Relaxed point defects in TaSb17Li6O48 (C2)

Each is one defect in a periodic cell, named by the atoms that it adds and removes. Nearby atoms may have rearranged, and its site needn't be the most stable one. Unless it was free, the lattice is the bulk crystal's, which may come from another functional.

Sb in place of one O atom (Li6O47Sb18Ta, charge +3), loosely relaxed in r2SCAN:
72
Lattice="0.3258 0 -9.308 -9.3143 0 -0.0091 -4.6572 9.2846 -0.0045" pbc="T T T"
Sb -9.094 4.617 -9.257
O -9.77 2.851 -8.661
O -5.412 3.125 -8.513
O -10.015 6.213 -8.484
O -5.298 6.172 -8.462
O -9.911 9.233 -8.427
O -7.758 7.613 -7.952
O -7.689 1.507 -7.943
O -3.244 1.707 -7.853
O -2.982 4.679 -7.897
O -7.768 4.54 -7.824
O -12.366 7.724 -7.812
Sb -9.109 0.1 -7.235
Sb -2.568 0.018 -7.128
Sb -6.762 3.097 -6.959
Li -2.064 3.093 -7.032
Sb -11.414 6.153 -6.951
Li -6.725 6.166 -7.032
Li -10.954 9.251 -6.917
O -10.409 4.655 -6.195
O -5.519 7.885 -6.2
O -0.886 1.49 -6.149
O -5.827 1.61 -6.114
O -5.85 4.593 -6.111
O -10.54 7.653 -6.032
O -8.115 0.071 -5.514
O -8.168 3.074 -5.45
O -3.516 3.086 -5.515
O -3.541 6.135 -5.48
O -8.172 6.263 -5.543
O -8.343 9.269 -5.488
Sb -4.521 4.555 -4.674
Sb -9.108 4.734 -4.726
Sb -4.517 1.648 -4.642
Sb -9.216 7.622 -4.589
Sb -4.503 7.732 -4.566
Sb -9.206 1.554 -4.483
O -5.476 0.037 -3.784
O -5.492 3.085 -3.775
O -10.126 3.171 -3.801
O -10.143 6.107 -3.779
O -5.469 6.18 -3.81
O -5.461 9.253 -3.777
O -7.774 4.69 -3.302
O -12.416 7.762 -3.278
O -3.165 1.589 -3.231
O -3.221 4.613 -3.212
O -7.885 7.692 -3.17
O -7.961 1.499 -2.997
Sb -2.333 3.129 -2.357
Li -6.796 3.187 -2.415
Li -11.547 6.131 -2.36
Sb -11.532 9.227 -2.359
Li -6.965 9.281 -2.358
Sb -6.965 6.163 -2.335
O -1.222 1.66 -1.603
O -5.95 4.734 -1.495
O -10.633 7.747 -1.518
O -6.052 7.697 -1.477
O -10.735 4.552 -1.387
O -6.21 1.487 -1.339
O -8.218 3.386 -1.024
O -13.005 9.177 -0.95
O -3.717 0.058 -0.879
O -3.803 3.075 -0.905
O -8.447 6.148 -0.9
O -3.642 6.142 -0.908
Ta -8.976 1.795 -0.558
Sb -4.642 7.576 -0.146
Sb -9.333 7.781 -0.102
Sb -4.767 1.502 -0.035
Sb -4.673 4.691 -0.007

Sb in place of one O atom (Li6O47Sb18Ta, charge +5), loosely relaxed in r2SCAN:
72
Lattice="0.3258 0 -9.308 -9.3143 0 -0.0091 -4.6572 9.2846 -0.0045" pbc="T T T"
Sb -8.938 7.87 -9.308
Sb -4.373 7.618 -9.232
O -0.518 0.025 -8.5
O -5.273 3.116 -8.506
O -5.209 0.037 -8.354
O -5.274 6.068 -8.408
O -9.873 6.23 -8.443
O -7.831 1.765 -7.983
O -2.921 4.561 -7.853
O -7.565 7.79 -7.922
O -2.914 1.64 -7.846
O -7.792 4.554 -7.781
O -12.335 7.679 -7.803
Sb -1.434 3.087 -7.47
Sb -6.633 9.229 -7.053
Li -4.175 3.246 -7
Sb -11.376 6.246 -6.967
Sb -6.799 3.081 -6.95
Li -6.661 6.165 -6.947
Li -11.33 9.281 -6.931
O -5.654 1.675 -6.216
O -5.673 4.485 -6.156
O -5.693 7.792 -6.172
O -1.121 1.566 -6.125
O -10.438 4.626 -6.134
O -10.445 7.691 -6.086
O -3.478 0.008 -5.562
O -8.137 6.155 -5.574
O -8.091 0.122 -5.461
O -8.207 3.061 -5.46
O -3.509 6.141 -5.523
O -3.354 3.12 -5.423
Sb -9.075 7.647 -4.692
Sb -4.406 7.823 -4.707
Sb -4.38 1.596 -4.642
Sb -4.462 4.575 -4.56
Sb -9.063 4.729 -4.6
Sb -9.13 1.475 -4.52
O -5.38 6.219 -3.851
O -5.362 0.022 -3.83
O -5.404 3.028 -3.774
O -10.092 6.169 -3.817
O -5.489 9.25 -3.84
O -10.039 3.117 -3.75
O -12.375 7.724 -3.314
O -3.045 1.577 -3.179
O -7.737 4.709 -3.207
O -7.78 7.708 -3.243
O -3.141 4.61 -3.119
O -8.011 1.415 -2.882
Li -6.802 3.129 -2.406
Sb -6.827 6.243 -2.389
Sb -11.458 9.152 -2.401
Sb -2.22 3.103 -2.31
Li -11.536 6.182 -2.305
Li -6.901 9.243 -2.322
O -5.932 4.71 -1.56
O -10.506 7.743 -1.491
O -5.964 7.686 -1.424
O -6.219 1.44 -1.309
O -10.697 4.553 -1.265
O -1.225 1.802 -1.187
O -3.669 0.09 -0.883
O -3.718 3.068 -0.868
O -8.257 3.26 -0.908
O -8.29 6.272 -0.878
O -12.889 9.012 -0.917
O -3.618 6.202 -0.805
Ta -8.823 1.504 -0.466
Sb -4.712 1.494 -0.058
Sb -9.177 4.739 -0.092
Sb -4.649 4.717 -0.138

Sb in place of one O atom (Li6O47Sb18Ta, charge +4, atomic moments summing to 0.8 μB), loosely relaxed in r2SCAN:
72
Lattice="0.3258 0 -9.308 -9.3143 0 -0.0091 -4.6572 9.2846 -0.0045" pbc="T T T"
Sb -9.087 4.622 -9.247
O -9.733 2.836 -8.666
O -5.285 6.159 -8.465
O -5.314 3.082 -8.449
O -9.946 6.255 -8.435
O -9.845 9.224 -8.389
O -7.612 1.521 -7.967
O -7.57 7.747 -7.989
O -3.032 1.547 -7.883
O -2.964 4.699 -7.905
O -7.743 4.531 -7.829
O -12.387 7.759 -7.846
Sb -8.972 0.152 -7.333
Sb -6.74 3.095 -6.953
Li -2.093 3.103 -7.016
Sb -11.412 6.174 -6.962
Li -6.742 6.155 -7.047
Li -10.868 9.26 -6.893
Sb -7.138 9.27 -6.902
O -1.027 1.379 -6.196
O -10.433 4.664 -6.199
O -5.645 7.972 -6.248
O -5.838 1.605 -6.076
O -5.877 4.602 -6.096
O -10.58 7.666 -6.002
O -8.216 6.289 -5.558
O -8.164 0.077 -5.538
O -8.245 3.017 -5.508
O -3.55 3.077 -5.535
O -3.611 6.189 -5.536
O -8.356 9.264 -5.423
Sb -4.528 4.566 -4.681
Sb -9.119 4.725 -4.749
Sb -4.55 1.668 -4.595
Sb -4.54 7.742 -4.573
Sb -9.255 1.549 -4.476
Sb -9.27 7.608 -4.54
O -5.498 0.043 -3.763
O -5.512 3.116 -3.763
O -10.164 3.171 -3.833
O -10.17 6.073 -3.772
O -5.496 6.187 -3.833
O -5.527 9.25 -3.815
O -7.783 4.672 -3.332
O -12.45 7.79 -3.279
O -3.177 1.607 -3.223
O -3.225 4.63 -3.228
O -7.912 7.67 -3.16
O -7.997 1.481 -2.982
Li -6.799 3.177 -2.4
Sb -2.337 3.151 -2.357
Li -11.55 6.14 -2.355
Li -6.99 9.28 -2.366
Sb -6.977 6.138 -2.346
Sb -11.535 9.224 -2.324
O -1.223 1.674 -1.634
O -5.945 4.721 -1.494
O -10.638 7.741 -1.482
O -6.054 7.684 -1.521
O -10.736 4.567 -1.373
O -6.211 1.482 -1.295
O -8.216 3.415 -1.043
O -3.736 0.054 -0.949
O -3.77 3.058 -0.874
O -3.629 6.111 -0.921
O -8.413 6.156 -0.863
O -13.028 9.172 -0.927
Ta -8.974 1.812 -0.612
Sb -4.659 7.534 -0.202
Sb -9.278 7.797 -0.097
Sb -4.709 1.475 -0.017
Sb -4.665 4.672 -0.009

Sb in place of one Li atom (Li5O48Sb18Ta, charge +4), loosely relaxed in r2SCAN:
72
Lattice="0.3258 0 -9.308 -9.3143 0 -0.0091 -4.6572 9.2846 -0.0045" pbc="T T T"
Sb -4.364 7.628 -9.299
O -5.25 0.034 -8.384
O -9.982 3.085 -8.363
O -5.214 3.094 -8.421
O -5.25 6.133 -8.363
O -9.93 6.204 -8.421
O -5.268 9.265 -8.416
O -2.947 1.536 -7.87
O -7.665 1.684 -7.914
O -7.66 4.573 -7.896
O -2.941 4.651 -7.877
O -12.304 7.727 -7.911
O -7.647 7.741 -7.907
Li -6.742 0.052 -6.987
Sb -6.733 3.104 -6.973
Sb -2.064 3.092 -7.004
Li -6.748 6.146 -6.986
Sb -11.404 6.312 -6.988
Sb -6.718 9.156 -7.009
O -1.225 1.537 -6.091
O -5.813 1.616 -6.086
O -5.822 4.585 -6.083
O -10.535 4.651 -6.107
O -10.503 7.727 -6.069
O -5.855 7.74 -6.049
O -8.25 0.039 -5.611
O -3.483 3.101 -5.632
O -8.239 6.145 -5.607
O -3.567 6.193 -5.555
O -8.209 9.276 -5.568
O -8.265 3.093 -5.547
Sb -9.13 7.639 -4.669
Sb -4.488 7.835 -4.651
Sb -9.09 1.481 -4.598
Sb -4.506 1.562 -4.644
Sb -4.521 4.626 -4.629
Sb -9.091 4.707 -4.598
O -0.796 0.036 -3.767
O -10.07 3.095 -3.815
O -5.379 3.09 -3.796
O -10.116 6.158 -3.799
O -5.397 6.216 -3.773
O -10.046 9.257 -3.794
O -3.109 1.612 -3.29
O -3.109 4.589 -3.283
O -7.787 7.682 -3.255
O -12.429 7.773 -3.282
O -7.759 1.491 -3.205
O -7.753 4.679 -3.218
Li -6.874 3.09 -2.363
Sb -11.541 9.233 -2.36
Li -2.249 0.012 -2.33
Sb -2.26 3.103 -2.341
Li -11.558 6.182 -2.336
Sb -6.91 6.209 -2.33
O -6.058 4.678 -1.45
O -6.07 1.489 -1.442
O -1.354 1.683 -1.376
O -10.685 4.576 -1.395
O -6.029 7.682 -1.407
O -10.651 7.776 -1.435
O -3.68 0.044 -0.869
O -8.427 3.099 -0.866
O -3.742 3.092 -0.86
O -8.41 6.209 -0.878
O -3.7 6.153 -0.868
O -13.051 9.213 -0.91
Sb -4.721 1.485 -0.065
Ta -9.195 1.55 -0.127
Sb -4.722 4.699 -0.07
Sb -9.311 4.628 -0.015
Sb -9.316 7.834 -0.018
